Relaxed structures from a DFT study of these cases:
- the reaction Sc(Me2amd)2* + F* + H(Me2amd)(g) → Sc(Me2amd)3* + HF(g) (Me2amd = N,N'-dimethylacetamidinate) at a top Sc atom (originally bonded to 5 F) on ScF3(100) at its fivefold site
- the reaction Sc(Me2amd)3* → Sc vacancy + Sc(Me2amd)3(g) (Me2amd = N,N'-dimethylacetamidinate) at a top Sc atom (originally bonded to 5 F) on ScF3(100) at its fivefold site
- the reaction Sc* + 3 F* → Sc vacancy + ScF3(g) at a top Sc atom (originally bonded to 5 F) on ScF3(100) at its fivefold site
- the reaction Sc* + 3 F* + 3 H(Me2amd)(g) → Sc vacancy + Sc(Me2amd)3(g) + 3 HF(g) (Me2amd = N,N'-dimethylacetamidinate) at a top Sc atom (originally bonded to 5 F) on ScF3(100) at its fivefold site
- the etch reaction ScF3(s) + 3 H(Me2amd)(g) → Sc(Me2amd)3(g) + 3 HF(g) (Me2amd = N,N'-dimethylacetamidinate) of bulk ScF3 (Pm-3m)
- a top Sc atom (originally bonded to 5 F) carrying 2 Me2amd (the surface has 2 F fewer; Me2amd = N,N'-dimethylacetamidinate) on ScF3(100) at its fivefold site
- a top Sc atom (originally bonded to 5 F) carrying 3 Me2amd (the surface has 3 F fewer; Me2amd = N,N'-dimethylacetamidinate) on ScF3(100) at its fivefold site

They can include metastable forms and reference structures, such as a clean host or a free molecule. Learned potentials proposed many of the starting structures, and made any amorphous part.

A slab (C12F87H27N6Sc30), relaxed in r2SCAN+rVV10 with the first 35 atoms held:
162
Lattice="12.7155 0 0 0 12.7155 0 0 0 32.5" pbc="T T F"
F 8.837 1.39 6.002
F 1.21 3.934 6.002
F 6.298 6.477 6
F 11.379 9.02 6.001
F 3.749 11.561 6.002
Sc 8.912 1.263 7.825
Sc 1.282 3.806 7.824
Sc 6.368 6.349 7.822
Sc 11.455 8.892 7.823
Sc 3.825 11.435 7.824
F 10.866 0.598 7.906
F 0.639 1.844 7.917
F 3.237 3.141 7.907
F 5.725 4.387 7.915
F 8.323 5.684 7.906
F 10.812 6.931 7.918
F 0.694 8.227 7.903
F 3.183 9.474 7.919
F 5.78 10.771 7.904
F 8.268 12.017 7.918
F 4.487 0.663 8.087
F 6.963 1.904 8.101
F 9.573 3.205 8.089
F 12.049 4.447 8.099
F 1.943 5.748 8.091
F 4.419 6.989 8.096
F 7.029 8.292 8.088
F 9.506 9.533 8.1
F 12.117 10.835 8.087
F 1.877 12.076 8.102
Sc 0.005 0.001 8.293
Sc 5.091 2.544 8.293
Sc 10.177 5.087 8.293
Sc 2.548 7.63 8.292
Sc 7.634 10.173 8.293
F 8.934 1.075 9.952
F 1.335 3.713 9.971
F 6.453 6.201 9.964
F 11.481 8.796 10
F 3.83 11.377 9.987
F 12.607 0.174 10.199
F 5.121 2.653 10.226
F 9.973 5.145 10.208
F 2.464 7.748 10.203
F 7.776 10.41 10.193
Sc 8.9 1.232 11.844
F 12.041 4.487 11.821
F 5.765 10.753 11.847
Sc 1.253 3.804 11.944
Sc 6.371 6.363 11.909
F 4.475 7.035 11.921
F 7.088 8.262 11.88
F 12.149 10.81 11.871
F 9.539 3.103 12.041
Sc 11.464 8.895 11.991
Sc 3.852 11.432 11.966
F 4.497 0.645 12.06
F 0.604 1.895 12.143
F 7.045 1.922 12.093
F 3.165 3.113 12.122
F 1.976 5.689 12.064
F 10.723 6.993 12.125
F 9.551 9.596 12.116
F 1.941 12.132 12.067
F 10.745 0.602 12.209
F 5.694 4.481 12.249
F 0.627 8.174 12.188
F 3.146 9.555 12.19
Sc 7.637 10.171 12.216
Sc 0.009 12.692 12.242
Sc 5.087 2.55 12.306
Sc 10.177 5.066 12.258
F 8.24 5.661 12.279
Sc 2.558 7.618 12.263
F 8.235 12.135 12.402
F 0.805 3.916 13.922
F 6.252 6.695 13.95
F 11.548 9.266 13.978
F 4.375 11.371 13.952
F 10.168 4.565 14.191
F 2.704 7.548 14.211
F 7.392 10.024 14.184
F 12.477 12.696 14.186
F 5.432 2.377 14.253
F 3.175 3.546 14.796
F 11.172 6.887 14.811
F 2.017 11.684 14.827
H 9.823 1.054 15.172
H 11.144 2.233 15.194
F 9.386 8.956 15.673
C 10.482 1.63 15.823
Sc 1.439 3.768 15.802
F 8.353 5.979 15.831
Sc 6.397 6.372 15.833
Sc 3.787 11.457 15.842
F 1.045 1.725 15.928
Sc 11.379 8.61 15.878
F 4.172 0.729 15.968
F 5.71 4.529 15.958
Sc 4.564 2.744 16.126
Sc 10.413 5.396 16.06
F 0.642 8.259 16.072
F 3.376 9.52 16.118
F 12.022 10.728 16.142
F 9.051 11.551 16.081
Sc 0.55 12.41 16.074
F 1.938 5.679 16.167
Sc 7.742 10.046 16.178
F 12.237 4.397 16.254
F 4.54 6.923 16.323
Sc 2.583 7.617 16.33
H 9.876 2.293 16.442
F 5.858 10.953 16.362
F 6.875 8.222 16.506
N 11.248 0.686 16.612
H 7.679 0.912 17.082
F 2.846 3.226 17.186
F 10.871 6.986 17.181
F 2.289 11.91 17.184
F 9.71 4.328 17.445
F 5.527 2.484 17.69
Sc 10.417 11.587 17.699
C 11.835 0.996 17.772
C 7.864 1.042 18.149
H 11.114 3.005 18.064
N 10.889 9.45 18.102
F 2.45 7.751 18.177
N 8.653 9.846 18.224
N 12.52 12.64 18.201
H 8.077 2.105 18.313
H 0.258 9.484 18.266
N 8.951 0.182 18.545
C 11.772 2.274 18.522
H 0.065 2.688 18.62
H 6.764 10.651 18.631
H 6.929 0.815 18.668
C 9.725 9.228 18.727
H 12.267 7.958 18.78
C 12.124 9.041 18.784
C 7.467 9.942 19.078
H 6.945 8.987 19.186
H 1.437 0.692 19.292
C 0.597 0.003 19.414
H 11.426 2.06 19.537
H 1.007 11.733 19.626
H 10.257 7.485 19.785
H 12.145 9.389 19.819
C 9.258 12.695 19.819
C 9.666 8.385 19.958
N 10.243 11.821 19.99
H 7.719 10.329 20.069
H 8.65 8.103 20.216
H 12.711 0.327 20.267
H 8.533 1.763 20.745
H 10.108 8.91 20.808
H 7.477 0.383 20.921
C 8.527 0.686 20.923
H 11.617 10.881 21.235
C 10.733 11.515 21.311
H 8.947 0.481 21.904
H 10.001 10.976 21.931
H 11.037 12.405 21.878

A slab (C12F87H27N6Sc30), relaxed in r2SCAN+rVV10 with the first 35 atoms held:
162
Lattice="12.7155 0 0 0 12.7155 0 0 0 32.5" pbc="T T F"
F 8.837 1.39 6.002
F 1.21 3.934 6.002
F 6.298 6.477 6
F 11.379 9.02 6.001
F 3.749 11.561 6.002
Sc 8.912 1.263 7.825
Sc 1.282 3.806 7.824
Sc 6.368 6.349 7.822
Sc 11.455 8.892 7.823
Sc 3.825 11.435 7.824
F 10.866 0.598 7.906
F 0.639 1.844 7.917
F 3.237 3.141 7.907
F 5.725 4.387 7.915
F 8.323 5.684 7.906
F 10.812 6.931 7.918
F 0.694 8.227 7.903
F 3.183 9.474 7.919
F 5.78 10.771 7.904
F 8.268 12.017 7.918
F 4.487 0.663 8.087
F 6.963 1.904 8.101
F 9.573 3.205 8.089
F 12.049 4.447 8.099
F 1.943 5.748 8.091
F 4.419 6.989 8.096
F 7.029 8.292 8.088
F 9.506 9.533 8.1
F 12.117 10.835 8.087
F 1.877 12.076 8.102
Sc 0.005 0.001 8.293
Sc 5.091 2.544 8.293
Sc 10.177 5.087 8.293
Sc 2.548 7.63 8.292
Sc 7.634 10.173 8.293
F 8.933 1.078 9.953
F 1.336 3.712 9.972
F 6.452 6.198 9.964
F 11.48 8.795 10
F 3.83 11.374 9.986
F 12.606 0.178 10.198
F 5.121 2.657 10.225
F 9.973 5.144 10.208
F 2.466 7.751 10.204
F 7.778 10.412 10.193
Sc 8.899 1.231 11.845
F 12.038 4.477 11.821
F 5.767 10.759 11.845
Sc 1.252 3.804 11.944
Sc 6.371 6.363 11.909
F 4.472 7.028 11.922
F 7.082 8.264 11.872
F 12.141 10.813 11.867
F 9.531 3.104 12.049
Sc 11.464 8.895 11.991
Sc 3.852 11.433 11.965
F 4.49 0.648 12.05
F 0.612 1.892 12.145
F 7.042 1.915 12.098
F 3.166 3.12 12.13
F 1.967 5.693 12.06
F 10.731 6.99 12.129
F 9.548 9.588 12.115
F 1.938 12.124 12.061
F 10.747 0.609 12.206
F 0.63 8.184 12.188
F 3.154 9.554 12.199
Sc 7.637 10.17 12.214
Sc 0.009 12.691 12.24
Sc 5.087 2.55 12.307
F 5.701 4.479 12.252
Sc 10.176 5.065 12.26
F 8.242 5.668 12.278
Sc 2.558 7.619 12.263
F 8.24 12.133 12.404
F 0.807 3.919 13.922
F 6.255 6.701 13.948
F 4.383 11.386 13.95
F 11.547 9.27 13.977
F 10.167 4.577 14.195
F 2.699 7.544 14.212
F 7.39 10.017 14.18
F 12.475 12.695 14.183
F 5.417 2.371 14.253
F 3.18 3.577 14.806
F 11.184 6.894 14.817
F 2.025 11.703 14.821
H 9.825 1.076 15.174
H 11.158 2.241 15.184
F 9.386 8.952 15.675
C 10.493 1.648 15.819
Sc 1.436 3.779 15.804
F 8.355 5.988 15.835
Sc 6.397 6.377 15.831
Sc 3.793 11.465 15.84
F 1.048 1.733 15.917
F 5.72 4.529 15.946
Sc 11.382 8.619 15.88
F 4.179 0.735 15.987
Sc 4.558 2.755 16.132
Sc 10.413 5.408 16.065
F 0.645 8.275 16.078
F 3.382 9.526 16.101
F 12.022 10.739 16.136
F 9.061 11.547 16.06
Sc 0.555 12.417 16.068
F 1.93 5.69 16.183
Sc 7.745 10.047 16.175
F 12.235 4.405 16.254
F 4.538 6.92 16.321
Sc 2.584 7.626 16.33
H 9.897 2.32 16.438
F 5.863 10.96 16.358
F 6.87 8.227 16.506
N 11.252 0.7 16.609
H 7.692 0.942 17.012
F 2.834 3.224 17.189
F 10.874 7 17.186
F 2.29 11.907 17.18
F 9.715 4.339 17.452
F 5.504 2.522 17.708
Sc 10.415 11.604 17.684
C 11.846 1.007 17.767
C 7.85 1.061 18.085
H 11.143 3.023 18.059
N 10.888 9.47 18.103
F 2.461 7.776 18.177
N 8.649 9.856 18.22
N 12.526 12.648 18.194
H 8.049 2.123 18.268
H 0.256 9.524 18.276
N 8.932 0.204 18.499
C 11.792 2.284 18.518
H 6.904 0.82 18.578
H 0.088 2.687 18.624
H 6.755 10.649 18.626
C 9.724 9.245 18.726
H 12.279 7.987 18.774
C 12.124 9.068 18.787
C 7.465 9.95 19.076
H 6.951 8.991 19.193
H 1.436 0.698 19.297
C 0.598 0.003 19.409
H 11.437 2.071 19.531
H 1.012 11.733 19.614
C 9.23 0.02 19.777
H 10.318 7.549 19.837
H 12.137 9.407 19.826
C 9.663 8.411 19.964
N 10.219 11.868 19.967
H 7.717 10.345 20.065
H 8.654 8.068 20.173
H 12.708 0.316 20.262
H 8.56 1.821 20.706
H 7.428 0.497 20.815
H 10.02 8.977 20.827
C 8.491 0.742 20.865
H 11.573 10.932 21.236
C 10.695 11.576 21.296
H 8.861 0.502 21.858
H 9.952 11.054 21.917
H 11.002 12.472 21.853

A molecule (C12H27N6Sc), relaxed in r2SCAN+rVV10:
46
C12H27N6Sc
Sc 0.011 0.003 0.003
N -0.965 0.153 -1.954
C -0.942 0.743 -3.265
C -1.94 -0.679 -1.592
C -3.051 -1.05 -2.534
N -1.832 -1.136 -0.349
C -2.783 -2.058 0.214
H -0.073 1.396 -3.344
H -0.867 -0.001 -4.07
H -1.829 1.357 -3.473
H -3.563 -0.149 -2.88
H -3.779 -1.712 -2.074
H -2.641 -1.538 -3.421
H -2.851 -2.999 -0.347
H -2.465 -2.311 1.226
H -3.797 -1.642 0.287
N -0.798 1.724 1.099
C -1.895 2.221 1.886
C 0.241 2.486 0.772
C 0.399 3.921 1.189
N 1.158 1.869 0.028
C 2.347 2.553 -0.402
H -1.596 2.532 2.895
H -2.409 3.07 1.417
H -2.631 1.424 1.998
H 0.521 4.556 0.31
H 1.306 4.036 1.787
H -0.448 4.279 1.768
H 2.972 1.857 -0.961
H 2.136 3.407 -1.062
H 2.949 2.932 0.435
N 0.875 -1.159 1.648
C 0.87 -1.427 3.061
C 1.697 -1.81 0.828
C 2.65 -2.857 1.333
N 1.592 -1.45 -0.447
C 2.388 -2.056 -1.482
H 0.142 -0.774 3.542
H 1.842 -1.234 3.536
H 0.592 -2.462 3.301
H 2.095 -3.668 1.81
H 3.266 -3.272 0.541
H 3.301 -2.43 2.099
H 2.236 -3.14 -1.561
H 3.465 -1.881 -1.356
H 2.1 -1.623 -2.441
